Relaxed structures: amorphous Bi69Nb20La6Pb5 oxide

A learned potential made each cell by melting and quenching, and DFT then relaxed it at 0 K.

A cell of the glass, with its volume free (Bi26La2Nb8O64Pb2), relaxed in r2SCAN+rVV10:
102
Lattice="11.897 0 0 0 11.897 0 0 0 11.897" pbc="T T T"
O 3.717 4.792 0.284
Bi 2.717 6.718 0.275
Bi 11.018 7.04 0.302
O 2.92 2.059 0.432
O 4.651 10.892 0.396
O 7.439 1.062 0.512
O 4.439 8.184 0.475
O 1.437 10.688 0.503
Bi 5.027 1.435 0.678
O 9.773 5.265 0.844
Bi 11.329 3.655 0.866
Bi 6.556 7.898 0.928
Nb 5.565 4.794 1.484
O 9.34 10.987 1.463
O 9.667 2.386 1.586
O 7.337 3.875 1.889
Bi 0.209 11.719 1.973
Bi 2.653 3.573 2.075
O 9.044 7.967 2.072
Bi 3.73 9.917 2.084
O 4.713 3.102 2.29
Bi 8.454 0.787 2.473
O 4.005 5.601 2.531
O 0.314 5.779 2.461
O 11.484 9.512 2.481
O 6.489 6.196 2.569
O 5.696 9.233 2.699
Nb 9.597 9.565 2.784
Pb 8.643 5.447 2.878
O 1.739 1.603 2.968
O 4.118 11.793 3.183
O 1.463 11.022 3.571
O 7.964 10.444 3.683
O 10.313 0.116 3.785
Nb 0.803 5.803 4.211
Nb 2.758 0.607 4.286
Bi 4.36 6.698 4.345
O 2.254 7.074 4.262
O 1.917 4.245 4.45
Bi 11.512 2.352 4.539
Nb 6.407 9.618 4.539
O 10.091 9.337 4.67
Bi 0.433 9.306 4.767
O 4.418 9.219 4.922
O 3.86 1.961 5.05
O 11.219 4.517 5.002
O 11.658 7.057 5.238
O 7.064 8.151 5.363
O 1.245 1.629 5.67
O 4.364 5.063 5.733
Bi 9.622 11.349 5.716
O 2.595 11.203 5.826
O 6.22 10.869 5.931
O 10.267 1.606 6.109
O 8.383 4.019 6.07
Bi 9.815 5.822 6.09
Bi 2.993 3.414 6.318
O 11.567 10.753 6.306
Bi 4.179 10.153 6.771
Bi 6.375 5.004 6.958
O 3.505 8.117 7.535
La 1.109 0.158 7.595
Bi 9.262 2.924 7.695
O 5.092 3.472 7.757
O 10.492 4.673 7.764
O 3.299 1.237 7.885
Pb 6.99 8.578 7.939
O 8.622 7.041 8.019
Bi 5.351 1.296 8.298
O 0.957 6.549 8.269
O 1.109 9.321 8.567
O 11.754 2.126 8.675
O 6.034 6.323 8.765
Nb 2.233 7.754 8.825
Bi 10.593 8.467 8.822
O 7.623 4.131 8.866
O 8.842 9.821 8.866
Bi 0.344 4.689 9.408
O 2.418 3.804 9.545
O 6.144 11.328 9.66
O 11.774 11.583 9.74
Bi 7.992 6.009 9.837
O 2.565 11.143 9.815
La 4.668 4.595 10.008
O 3.218 6.531 10.049
O 9.163 1.015 10.084
Nb 10.984 1.395 10.238
O 4.617 1.821 10.226
O 10.256 6.771 10.2
Bi 2.438 1.736 10.255
Bi 4.71 9.775 10.504
Nb 1.098 10.207 10.621
Bi 8.046 10.875 10.607
O 2.095 8.551 10.747
O 6.758 8.901 10.741
O 10.633 3.388 10.753
O 11.268 9.195 10.75
O 0.611 5.578 11.505
O 5.863 3.394 11.808
O 0.036 1.436 11.87
Bi 8.089 3.038 11.875
O 6.121 5.923 11.862

A cell of the glass, with its volume free (Bi26La3Nb7O63Pb2), relaxed in r2SCAN+rVV10:
101
Lattice="11.8581 0 0 0 11.8581 0 0 0 11.8581" pbc="T T T"
Bi 9.594 3.928 0.143
O 3.619 5.902 0.072
O 11.131 2.431 0.208
Bi 3.9 3.575 0.612
O 1.761 3.887 0.574
Bi 10.532 0.473 0.696
O 8.24 11.336 1.001
Bi 7.138 1.289 1.159
O 3.232 10.642 1.506
O 6.243 9.599 1.659
Nb 2.19 0.296 1.778
Bi 4.396 8.669 1.849
O 3.292 1.728 1.857
O 5.562 6.495 1.927
O 8.217 3.943 1.954
O 0.163 0.086 2.23
O 9.4 1.515 2.198
Pb 11.409 7.977 2.184
O 10.738 4.242 2.273
O 0.976 6.319 2.51
Bi 8.214 6.253 2.758
Bi 1.069 4.242 2.881
O 3.409 4.789 2.877
O 6.332 0.153 3.247
Nb 9.499 3.08 3.324
Bi 7.588 10.363 3.285
Nb 4.846 5.684 3.538
O 9.818 7.47 3.618
O 0.632 9.196 3.667
O 2.074 0.051 3.796
O 9.01 4.903 4.302
O 6.02 9.235 4.342
O 8.007 2.397 4.401
O 10.947 2.54 4.428
O 5.686 4.249 4.437
Bi 0.129 11.217 4.353
Bi 5.878 1.918 4.513
O 6.883 6.574 4.457
O 4.174 7.029 4.625
Bi 3.634 10.703 4.864
O 0.708 4.645 5.161
O 8.274 11.239 5.436
O 2.203 2.503 5.52
Bi 10.656 5.998 5.463
Bi 1.483 8.14 5.578
Nb 5.698 8.029 5.818
O 1.772 10.255 5.871
Nb 0.451 2.847 6.001
Bi 7.371 4.951 5.985
O 4.177 0.423 6.1
O 0.144 0.932 6.3
O 11.41 8.403 6.445
Bi 9.236 9.348 6.402
Bi 8.772 1.185 6.453
O 6.598 1.658 6.495
O 4.276 9.057 6.529
O 10.287 3.925 6.675
O 8.939 6.385 6.815
O 5.953 6.417 6.884
O 7.024 8.819 6.933
Bi 3.549 2.098 7.323
O 10.229 11.045 7.408
Bi 6.064 11.312 7.612
O 11.689 5.825 7.712
O 0.946 3.261 7.787
Bi 1.899 5.339 7.79
O 1.94 7.65 7.774
Bi 0.679 11.483 7.973
O 7.924 0.366 8.378
Nb 9.985 4.753 8.43
O 2.263 1.036 8.601
O 8.061 4.523 8.583
O 9.171 8.982 8.582
O 4.996 0.992 8.691
La 7.58 7.138 8.793
La 11.46 7.919 8.843
Bi 3.603 8.522 9.154
O 11.316 0.704 9.393
O 5.45 10.16 9.419
O 9.846 6.367 9.501
Bi 9.585 11.14 9.466
O 5.198 6.641 9.586
Pb 6.777 2.922 9.725
O 10.627 3.636 9.693
O 2.424 10.34 9.678
O 1.647 4.962 9.834
O 11.382 9.839 10.241
La 0.933 2.529 10.268
Bi 3.934 0.323 10.429
O 1.79 7.889 10.478
O 3.531 2.498 10.644
O 8.327 2.263 11.348
O 6.065 4.586 11.346
O 7.21 7.256 11.269
Nb 5.556 6.381 11.375
Bi 1.278 9.845 11.384
Bi 6.673 9.963 11.375
O 5.934 0.176 11.539
O 4.727 8.541 11.621
Bi 1.527 6.001 11.705
O 1.467 0.425 11.843

A cell of the glass, with its volume free (Bi26La2Nb8O64Pb2), relaxed in r2SCAN+rVV10:
102
Lattice="12.0153 0 0 0 12.0153 0 0 0 12.0153" pbc="T T T"
O 0.961 10.179 0.038
Bi 0.923 6.603 0.064
Bi 7.765 3.316 0.191
O 8.276 7.311 0.359
Nb 9.515 6.061 0.736
O 2.671 4.484 0.933
O 11.159 0.209 0.992
O 10.388 9.512 0.965
O 9.153 2.057 1.143
Bi 1.011 3.052 1.129
Nb 3.179 10.675 1.295
O 11.694 4.818 1.362
O 3.611 8.881 1.507
Bi 3.917 6.455 1.648
Nb 11.912 10.538 1.609
O 7.975 4.923 1.668
O 7.733 9.847 1.773
O 5.92 7.229 2.116
O 4.579 11.45 2.115
La 8.919 0.071 2.393
O 1.654 11.21 2.374
O 10.044 6.539 2.538
O 0.238 8.779 2.624
Bi 6.056 9.26 2.948
O 4.934 4.936 3.09
O 10.77 10.942 3.246
O 0.519 3.074 3.436
Bi 7.005 5.805 3.442
La 9.802 8.724 3.431
Bi 11.576 5.064 3.484
O 2.677 6.436 3.62
Bi 5.185 2.646 3.691
O 7.559 1.393 3.788
O 9.688 4.124 3.85
O 7.487 8.074 4.13
Bi 0.151 1.028 4.215
O 7.385 10.812 4.293
O 10.077 1.456 4.379
Bi 1.314 8.664 4.42
O 6.865 3.633 4.523
Nb 8.707 2.814 4.74
Nb 3.662 5.425 4.902
O 3.829 3.49 5.067
O 5.295 0.925 5.237
O 11.5 7.872 5.19
Nb 7.004 0.246 5.384
O 0.65 10.513 5.496
O 5.096 6.344 5.612
O 9.32 9.399 5.653
O 0.544 1.635 6.215
O 8.162 1.476 6.337
O 8.874 3.884 6.313
O 2.437 5.435 6.302
Bi 7.433 8.728 6.325
Bi 10.316 5.616 6.758
Bi 11.012 9.192 6.934
O 8.329 6.853 6.976
Bi 2.224 10.459 7.081
O 6.765 11.268 7.086
O 1.453 8.531 7.216
Bi 1.854 3.329 7.349
Bi 11.334 0.725 7.823
O 0.144 4.55 7.763
Bi 4.737 0.259 7.86
Pb 5.313 5.776 7.957
O 10.803 7.308 8.096
Bi 8.241 3.071 8.231
O 10.233 2.49 8.259
O 8.71 9.365 8.298
Bi 1.776 6.708 8.431
O 3.824 7.318 8.407
O 4.293 10.222 8.401
O 9.342 5.004 8.627
O 1.019 11.108 8.678
O 6.409 7.583 8.83
O 0.731 2.023 8.898
O 2.969 4.384 9.029
Bi 8.669 7.286 9.096
Bi 7.845 11.318 9.083
O 6.133 0.837 9.324
O 3.441 1.042 9.417
Bi 11.235 3.948 9.819
Bi 4.874 8.739 9.845
O 10.764 0.049 10.041
O 1.411 7.827 10.316
Pb 11.872 9.445 10.269
O 6.634 10.126 10.321
Bi 1.555 0.648 10.484
O 8.812 2.154 10.466
O 4.987 3.448 10.867
Nb 3.304 4.331 10.942
O 1.146 4.883 10.85
Bi 4.748 1.261 11.152
O 3.949 6.029 11.22
O 11.581 2.333 11.424
Nb 10.058 1.069 11.453
O 2.679 2.294 11.518
O 9.274 4.608 11.47
O 10.883 6.836 11.584
O 3.384 11.422 11.576
Bi 8.515 9.515 11.841
O 8.688 11.723 11.912

A cell of the glass, with its volume free (Bi27La2Nb7O63Pb2), relaxed in r2SCAN+rVV10:
101
Lattice="11.7905 0 0 0 11.7905 0 0 0 11.7905" pbc="T T T"
O 1.472 1.228 0.125
O 10.068 1.219 0.053
Bi 2.659 4.434 0.394
O 6.894 2.507 0.502
O 4.019 2.526 0.564
Pb 9.127 11.132 0.612
Bi 5.684 6.804 0.828
O 3.465 11.271 0.754
O 10.994 5.814 1.348
Nb 0.17 7.613 1.338
O 4.522 5.022 1.352
Nb 2.892 1.088 1.486
O 10.474 8.628 1.519
O 1.669 8.763 1.644
Bi 8.904 6.113 1.703
O 4.466 8.267 1.68
O 1.832 5.974 1.754
Bi 5.553 3.091 2.093
O 1.868 3.263 2.087
Bi 11.577 1.725 2.418
O 8.898 4.102 2.557
O 7.29 8.688 2.628
O 1.587 0.596 2.836
O 4.356 1.239 2.789
O 6.61 6.032 2.793
Bi 0.446 4.988 3.09
Bi 5.475 10.022 3.065
O 7.388 11.437 3.331
La 2.985 7.512 3.376
O 10.724 0.066 3.487
O 0.404 7.203 3.504
Bi 8.975 9.946 3.638
O 9.063 6.797 3.718
Pb 0.692 10.154 3.673
O 3.173 9.877 3.883
Nb 7.163 7.262 4.174
O 5.359 8.127 4.325
O 0.065 2.557 4.443
O 9.026 1.949 4.748
Bi 8.754 4.031 4.691
O 1.88 5.115 4.856
Bi 2.295 3.002 5.026
O 6.689 3.578 4.966
Bi 7.123 0.716 5.223
Bi 3.416 11.602 5.2
O 7.923 8.76 5.29
O 10.572 9.148 5.306
O 5.501 10.753 5.283
O 6.929 6.077 5.634
Bi 10.944 7.07 5.585
Bi 10.78 0.942 5.651
O 3.267 7.406 5.677
O 1.141 11.222 5.747
O 8.829 11.203 5.759
O 4.096 3.858 6.16
Nb 5.763 4.576 6.438
Bi 4.892 8.457 6.486
O 0.825 7.773 6.732
O 3.411 10.117 6.84
Nb 9.201 9.451 6.891
O 1.462 2.77 6.951
Bi 2.183 6.12 6.978
O 4.173 1.045 7.134
O 11.7 5.126 7.335
O 4.987 6.155 7.328
O 9.6 7.667 7.347
Bi 1.34 10.052 7.514
O 10.279 2.325 7.557
O 7.055 0.728 7.677
O 10.574 10.343 7.799
O 6.563 3.876 7.924
Bi 5.29 11.39 8.227
O 7.817 9.663 8.257
Nb 11.323 3.644 8.374
Bi 2.847 2.193 8.491
O 3.274 7.732 8.628
O 1.886 0.294 8.736
Bi 8.74 0.538 8.937
Bi 8.411 5.77 9.054
Nb 4.576 6.555 9.33
O 0.779 2.877 9.546
O 6.376 7.147 9.489
O 10.112 4.386 9.635
O 4.21 4.754 9.584
Bi 11.124 8.542 9.78
O 4.962 0.923 9.916
O 8.115 2.353 9.856
Bi 6.049 3.209 10.061
Bi 0.358 0.438 10.288
O 9.181 7.313 10.286
Bi 7.615 8.992 10.29
O 0.93 10.116 10.413
O 5.134 9.892 10.645
O 9.771 9.943 10.608
O 7.588 11.411 10.609
O 7.43 4.832 10.755
O 3.997 6.949 11.146
O 0.588 7.53 11.287
La 2.898 9.097 11.428
Bi 8.966 3.145 11.65
Bi 5.628 11.687 11.642

A cell of the glass, with its volume free (Bi26La2Nb8O64Pb2), relaxed in r2SCAN+rVV10:
102
Lattice="11.9804 0 0 0 11.9804 0 0 0 11.9804" pbc="T T T"
O 4.95 4.438 0.144
Bi 0.377 6.526 0.053
O 8.235 6.509 0.283
La 9.91 11.882 0.383
O 2.458 6.151 0.487
O 2.286 9.649 0.594
O 7.565 11.765 0.92
O 3.811 1.733 0.991
Nb 7.527 8.093 1.021
O 5.887 9.263 0.994
Bi 1.549 1.89 1.08
O 11.239 1.744 1.211
O 11.862 10.576 1.203
Pb 3.979 11.452 1.202
Bi 6.837 4.598 1.255
Bi 4.131 7.782 1.285
O 6.485 2.348 1.368
O 9.742 4.041 1.531
O 6.067 6.812 1.783
O 0.727 7.879 1.996
Nb 1.184 9.662 2.322
O 9.059 1.369 2.423
O 0.054 5.034 2.446
Nb 7.17 1.036 2.462
O 8.381 8.424 2.583
O 2.113 11.818 2.58
Bi 10.123 6.004 2.789
O 5.583 11.799 2.925
Bi 10.471 2.766 3.341
O 2.837 9.337 3.309
O 6.079 4.669 3.433
Bi 1.44 6.192 3.578
Bi 6.47 10.052 3.756
O 0.073 9.687 3.945
O 8.098 11.33 3.991
O 6.944 1.892 4.126
O 9.315 4.538 4.139
Bi 10.499 11.491 4.079
Bi 6.338 6.638 4.227
Bi 2.488 0.903 4.441
O 11.481 6.741 4.442
O 0.373 0.97 4.584
O 4.306 7.069 4.561
O 1.988 4.34 4.684
O 9.817 1.371 5.111
Bi 5.741 3.392 5.244
Bi 3.404 8.988 5.391
Bi 11.46 8.574 5.67
O 5.891 10.639 5.745
O 2.96 11.396 5.881
O 6.516 5.381 6.035
O 1.516 8.155 6.025
La 7.618 0.598 6.126
O 10.743 10.869 6.067
O 5.063 1.315 6.248
Bi 8.983 4.609 6.439
O 7.593 2.979 6.499
Nb 2.246 4.181 6.516
O 6.469 8.032 6.549
Bi 11.397 1.468 6.638
O 10.919 3.568 6.557
O 1.733 2.469 6.934
O 4.032 4.371 6.975
O 8.265 10.222 7.306
Nb 4.422 11.911 7.282
O 1.353 5.498 7.47
Bi 5.211 6.275 7.53
Nb 6.499 9.615 7.517
O 4.365 9.835 7.691
O 9.475 0.961 7.969
O 6.19 11.677 8.069
O 10.861 6.385 8.312
Bi 0.918 7.482 8.624
Bi 9.844 10.941 8.638
O 9.169 4.021 8.686
O 3.609 0.588 8.776
Bi 11.503 4.501 8.85
O 3.138 7.49 8.932
O 6.261 5.462 9.124
O 6.371 9.041 9.307
Pb 1.749 1.547 9.548
Bi 8.196 2.271 9.499
O 1.901 10.265 9.669
Bi 3.964 9.215 9.801
Bi 8.259 5.703 10.055
O 1.113 5.879 10.063
O 8.523 11.65 10.197
O 3.08 3.066 10.492
Bi 3.504 5.544 10.639
O 11.292 11.144 10.568
O 9.845 1.993 10.878
O 10.456 4.896 10.904
O 0.378 8.442 10.936
O 7.719 3.895 11.04
Bi 6.82 10.698 11.105
O 4.56 7.443 11.241
Nb 0.884 10.315 11.199
Bi 4.913 2.457 11.346
O 1.67 0.326 11.623
O 0.527 3.402 11.656
O 8.284 9.302 11.694
Nb 10.664 3.325 11.979

A cell of the glass, with its volume free (Bi26La3Nb7O63Pb2), relaxed in r2SCAN+rVV10:
101
Lattice="11.9259 0 0 0 11.9259 0 0 0 11.9259" pbc="T T T"
O 1.592 1.205 0.035
Bi 10.025 8.065 0.131
Nb 8.959 0.302 0.313
O 10.389 1.61 0.411
O 1.849 5.661 0.728
Nb 1.201 7.511 0.657
Nb 7.011 6.525 0.753
Bi 5.889 3.052 0.953
O 8.854 6.295 1.106
O 3.893 3.926 1.299
O 2.674 8.316 1.311
O 4.962 1.128 1.445
La 1.655 3.263 1.446
Bi 3.977 6.099 1.614
O 9.76 11.13 1.659
O 7.739 1.009 2.018
O 9.049 3.6 1.958
O 6.241 5.242 1.99
O 11.809 7.396 2.021
O 6.472 7.819 2.199
Bi 11.789 0.279 2.295
Bi 7.739 9.492 2.603
O 5.716 10.639 2.637
Nb 5.937 0.505 2.969
Pb 9.971 5.486 2.976
O 1.821 1.274 3.143
O 0.458 3.876 3.294
O 6.194 2.919 3.358
Bi 11.07 9.044 3.44
O 9.139 7.932 3.482
Bi 8.636 2.234 3.584
O 10.75 1.383 3.79
O 0.534 10.878 3.916
O 4.689 5.856 4.004
Nb 6.174 4.705 4.089
Bi 2.705 11.574 4.244
O 7.891 5.307 4.296
O 7.315 0.411 4.436
O 4.677 0.754 4.397
Bi 5.041 8.244 4.502
O 7.165 9.415 4.657
Bi 0.389 2.631 4.953
O 0.106 7.829 4.971
O 9.898 9.826 5.283
O 3.125 7.719 5.606
Bi 8.546 8.101 5.687
O 5.942 4.012 5.902
O 6.265 7.219 5.913
O 10.623 3.621 5.979
O 2.462 0.696 6.074
Bi 4.247 2.329 6.154
Nb 1.483 8.256 6.158
O 4.902 9.819 6.178
Bi 6.608 11.198 6.248
Bi 11.279 11.186 6.367
O 1.348 4.538 6.473
Bi 11.365 5.46 6.751
O 1.363 10.01 6.78
Pb 7.686 4.973 7.092
O 7.561 9.258 7.354
O 5.038 0.864 7.474
Bi 2.95 5.399 7.559
O 1.199 7.141 7.598
O 10.993 0.97 7.742
Bi 9.224 2.106 7.755
Bi 5.69 8.235 7.88
O 3.843 3.442 8.063
O 10.649 10.086 8.067
Bi 2.987 11.668 8.123
O 8.084 0.284 8.282
O 6.856 6.461 8.545
O 1.867 1.456 8.705
O 7.063 3.478 8.733
O 11.333 5.199 8.876
Bi 8.814 10.152 9.22
O 2.187 4.933 9.462
O 5.938 9.902 9.459
O 9.965 2.649 9.616
Bi 0.325 8.969 9.589
La 6.331 1.084 9.739
Bi 5.82 4.894 9.804
Bi 2.971 2.785 10.025
O 10.136 8.364 9.961
O 1.459 10.94 10.022
La 11.709 1.152 10.118
O 3.988 0.383 10.204
Nb 0.46 5.359 10.399
O 1.399 7.168 10.552
O 5.149 2.873 10.716
O 9.914 11.499 10.72
O 0.494 3.629 11.152
O 7.902 1.913 11.427
O 7.289 4.951 11.355
Bi 5.918 9.591 11.512
Bi 9.263 3.596 11.61
O 11.161 6.238 11.581
O 7.538 8.211 11.634
O 7.321 11.227 11.584
Bi 2.729 11.421 11.676
O 5.219 6.649 11.772
O 0.182 9.087 11.812
